Relaxed structures from a DFT study of the reaction SiH3CH3(g) → SiH3* + CH3* (dissociative adsorption) at the two atoms of one dimer (bare Ge and bare Ge) on otherwise H-covered Ge(001)-2×1

They can include metastable forms and reference structures, such as a clean host or a free molecule. Learned potentials proposed many of the starting structures, and made any amorphous part.

A slab (CGe112H52Si), relaxed in r2SCAN+rVV10 with the first 64 atoms held:
166
Lattice="16.001 0 0 0 16.001 0 0 0 27.5" pbc="T T F"
H 2 0.829 6
H 6 0.829 6
H 10.001 0.829 6
H 14.001 0.829 6
H 2 3.171 6
H 6 3.171 6
H 10.001 3.171 6
H 14.001 3.171 6
H 2 4.829 6
H 6 4.829 6
H 10.001 4.829 6
H 14.001 4.829 6
H 2 7.171 6
H 6 7.171 6
H 10.001 7.171 6
H 14.001 7.171 6
H 2 8.83 6
H 6 8.83 6
H 10.001 8.83 6
H 14.001 8.83 6
H 2 11.172 6
H 6 11.172 6
H 10.001 11.172 6
H 14.001 11.172 6
H 2 12.83 6
H 6 12.83 6
H 10.001 12.83 6
H 14.001 12.83 6
H 2 15.172 6
H 6 15.172 6
H 10.001 15.172 6
H 14.001 15.172 6
Ge 2 2 7
Ge 6 2 7
Ge 10.001 2 7
Ge 14.001 2 7
Ge 2 6 7
Ge 6 6 7
Ge 10.001 6 7
Ge 14.001 6 7
Ge 2 10.001 7
Ge 6 10.001 7
Ge 10.001 10.001 7
Ge 14.001 10.001 7
Ge 2 14.001 7
Ge 6 14.001 7
Ge 10.001 14.001 7
Ge 14.001 14.001 7
Ge 0 2 8.414
Ge 4 2 8.414
Ge 8.001 2 8.414
Ge 12.001 2 8.414
Ge 0 6 8.414
Ge 4 6 8.414
Ge 8.001 6 8.414
Ge 12.001 6 8.414
Ge 0 10.001 8.414
Ge 4 10.001 8.414
Ge 8.001 10.001 8.414
Ge 12.001 10.001 8.414
Ge 0 14.001 8.414
Ge 4 14.001 8.414
Ge 8.001 14.001 8.414
Ge 12.001 14.001 8.414
Ge 4.033 0 9.824
Ge 7.971 0 9.823
Ge 12.034 0 9.821
Ge 15.97 0 9.821
Ge 4.029 4 9.822
Ge 7.971 4.002 9.825
Ge 12.032 3.999 9.821
Ge 15.964 4.001 9.823
Ge 4.028 8.001 9.822
Ge 7.973 8.001 9.821
Ge 12.038 8.001 9.822
Ge 15.965 8.001 9.821
Ge 4.029 12.001 9.822
Ge 7.97 11.999 9.826
Ge 12.029 12 9.823
Ge 15.963 12 9.823
Ge 2 0 11.149
Ge 10.003 0.001 11.149
Ge 1.997 3.999 11.147
Ge 1.996 7.999 11.147
Ge 10.004 8 11.146
Ge 1.997 12.001 11.148
Ge 10.003 3.999 11.152
Ge 9.999 11.997 11.157
Ge 6.002 0.001 11.323
Ge 14.003 0.001 11.318
Ge 5.998 3.997 11.319
Ge 13.995 4.006 11.324
Ge 6.001 8.001 11.313
Ge 14.003 8 11.326
Ge 5.998 12.004 11.321
Ge 13.995 11.994 11.324
Ge 1.999 2.001 12.512
Ge 10.006 2 12.515
Ge 1.994 5.999 12.51
Ge 10.041 6.006 12.515
Ge 1.99 10 12.51
Ge 10.036 9.989 12.525
Ge 1.998 14 12.512
Ge 10.007 14.002 12.512
Ge 6.002 2.001 12.788
Ge 13.998 2.001 12.777
Ge 5.988 6.005 12.775
Ge 13.97 6.001 12.792
Ge 5.986 9.997 12.777
Ge 13.969 9.999 12.79
Ge 6.002 14.001 12.787
Ge 13.998 14.002 12.775
Ge 8.116 5.969 14.048
Ge 0.114 2.001 14.069
Ge 3.881 2 14.073
Ge 8.123 2.003 14.075
Ge 11.887 2.01 14.075
Ge 0.1 5.996 14.056
Ge 3.874 5.999 14.075
Ge 11.88 6.114 14.131
Ge 11.881 9.885 14.133
Ge 0.098 10.004 14.057
Ge 3.869 9.999 14.076
Ge 8.109 10.031 14.067
Ge 0.113 14.002 14.069
Ge 3.881 14.001 14.073
Ge 8.125 14.005 14.071
Ge 11.888 13.994 14.072
Ge 9.052 7.995 15.069
Ge 0.748 0.001 15.33
Ge 3.243 0 15.334
Ge 8.763 0.002 15.335
Ge 11.259 0.001 15.33
Ge 0.743 4.004 15.328
Ge 3.24 3.999 15.334
Ge 8.791 3.999 15.331
Ge 11.288 4.039 15.311
Ge 0.717 8 15.314
Ge 3.206 7.997 15.324
Ge 0.74 11.997 15.327
Ge 3.236 12.003 15.333
Ge 8.799 12.013 15.328
Ge 11.294 11.965 15.307
Ge 11.505 8 15.772
H 5.958 9.951 16.581
H 6.145 6.9 16.692
H 0.212 0 16.773
H 3.779 0 16.776
H 11.788 0 16.775
H 0.208 4.003 16.77
H 3.778 4.005 16.777
H 8.224 4.033 16.763
H 11.784 3.996 16.769
H 0.194 7.999 16.761
H 3.699 7.989 16.783
H 0.207 11.996 16.771
H 3.775 11.996 16.776
H 8.246 12.001 16.766
H 11.785 12.009 16.767
H 8.225 15.999 16.777
H 8.293 7.972 16.862
Si 6.904 7.87 17.514
C 6.162 9.568 17.584
H 5.217 9.544 18.13
H 6.833 10.265 18.086
H 7.194 7.301 18.852

A slab (CGe112H52Si), relaxed in r2SCAN+rVV10 with the first 64 atoms held:
166
Lattice="16.001 0 0 0 16.001 0 0 0 27.5" pbc="T T F"
H 2 0.829 6
H 6 0.829 6
H 10.001 0.829 6
H 14.001 0.829 6
H 2 3.171 6
H 6 3.171 6
H 10.001 3.171 6
H 14.001 3.171 6
H 2 4.829 6
H 6 4.829 6
H 10.001 4.829 6
H 14.001 4.829 6
H 2 7.171 6
H 6 7.171 6
H 10.001 7.171 6
H 14.001 7.171 6
H 2 8.83 6
H 6 8.83 6
H 10.001 8.83 6
H 14.001 8.83 6
H 2 11.172 6
H 6 11.172 6
H 10.001 11.172 6
H 14.001 11.172 6
H 2 12.83 6
H 6 12.83 6
H 10.001 12.83 6
H 14.001 12.83 6
H 2 15.172 6
H 6 15.172 6
H 10.001 15.172 6
H 14.001 15.172 6
Ge 2 2 7
Ge 6 2 7
Ge 10.001 2 7
Ge 14.001 2 7
Ge 2 6 7
Ge 6 6 7
Ge 10.001 6 7
Ge 14.001 6 7
Ge 2 10.001 7
Ge 6 10.001 7
Ge 10.001 10.001 7
Ge 14.001 10.001 7
Ge 2 14.001 7
Ge 6 14.001 7
Ge 10.001 14.001 7
Ge 14.001 14.001 7
Ge 0 2 8.414
Ge 4 2 8.414
Ge 8.001 2 8.414
Ge 12.001 2 8.414
Ge 0 6 8.414
Ge 4 6 8.414
Ge 8.001 6 8.414
Ge 12.001 6 8.414
Ge 0 10.001 8.414
Ge 4 10.001 8.414
Ge 8.001 10.001 8.414
Ge 12.001 10.001 8.414
Ge 0 14.001 8.414
Ge 4 14.001 8.414
Ge 8.001 14.001 8.414
Ge 12.001 14.001 8.414
Ge 4.032 0 9.823
Ge 7.971 0 9.823
Ge 12.036 0 9.821
Ge 15.971 0 9.821
Ge 4.026 4 9.821
Ge 7.967 4.001 9.822
Ge 12.032 4.002 9.825
Ge 15.963 4.002 9.825
Ge 4.028 8 9.821
Ge 7.974 8 9.822
Ge 12.043 8 9.823
Ge 15.967 8 9.823
Ge 4.027 12.001 9.821
Ge 7.967 12.001 9.821
Ge 12.032 11.999 9.825
Ge 15.965 12 9.824
Ge 2.001 0 11.149
Ge 10.005 -0.001 11.146
Ge 1.996 4 11.149
Ge 1.998 8.001 11.149
Ge 10.008 7.999 11.146
Ge 1.997 12.001 11.149
Ge 9.996 12.004 11.149
Ge 9.996 3.998 11.151
Ge 6.002 -0.001 11.32
Ge 14.004 0.001 11.319
Ge 5.996 3.993 11.315
Ge 13.997 4.009 11.331
Ge 6.002 8 11.311
Ge 14.007 8 11.332
Ge 5.997 12.007 11.315
Ge 13.999 11.995 11.328
Ge 1.999 2 12.512
Ge 10.008 1.997 12.509
Ge 1.997 6 12.512
Ge 10.041 6.007 12.524
Ge 1.999 10.001 12.512
Ge 10.043 9.995 12.517
Ge 2 14.001 12.512
Ge 10.006 14.003 12.512
Ge 6 1.998 12.782
Ge 14 2.001 12.782
Ge 5.985 6.001 12.767
Ge 13.981 6.005 12.806
Ge 5.987 10 12.767
Ge 13.987 9.998 12.798
Ge 6.002 14 12.785
Ge 14.002 14.002 12.779
Ge 0.118 2.001 14.072
Ge 3.882 1.999 14.071
Ge 8.123 1.995 14.061
Ge 11.886 2.01 14.075
Ge 0.114 6.002 14.071
Ge 3.879 5.999 14.073
Ge 8.094 5.959 14.073
Ge 11.881 6.101 14.143
Ge 11.888 9.904 14.127
Ge 0.116 9.999 14.069
Ge 3.881 10.002 14.074
Ge 8.099 10.037 14.065
Ge 0.118 14 14.071
Ge 3.882 14.002 14.071
Ge 8.124 14.001 14.071
Ge 11.889 13.997 14.071
Ge 9.097 7.999 14.955
Ge 0.752 0 15.332
Ge 3.248 0 15.333
Ge 8.76 0 15.332
Ge 11.256 0.001 15.33
Ge 0.751 4.003 15.332
Ge 3.247 3.997 15.333
Ge 8.785 3.977 15.334
Ge 11.281 4.03 15.326
Ge 0.754 8.001 15.332
Ge 3.25 8.001 15.333
Ge 0.752 11.999 15.331
Ge 3.247 12.004 15.333
Ge 8.799 12.011 15.332
Ge 11.293 11.972 15.313
Ge 11.477 8.014 15.744
H 0.219 -0.001 16.775
H 3.786 0 16.774
H 8.22 0.004 16.772
H 11.785 0.001 16.775
H 0.22 3.999 16.776
H 3.787 3.999 16.774
H 8.198 3.981 16.755
H 11.774 3.985 16.783
H 0.226 8.001 16.777
H 3.787 8.001 16.775
H 0.22 12 16.774
H 3.786 12.003 16.774
H 8.232 11.979 16.763
H 11.788 12.011 16.771
H 6.659 7.368 17.079
H 7.724 8.752 17.391
H 9.399 6.182 17.718
C 7.224 7.894 17.852
H 6.507 8.294 18.572
Si 8.448 6.761 18.701
H 7.735 5.643 19.369
H 9.229 7.508 19.718
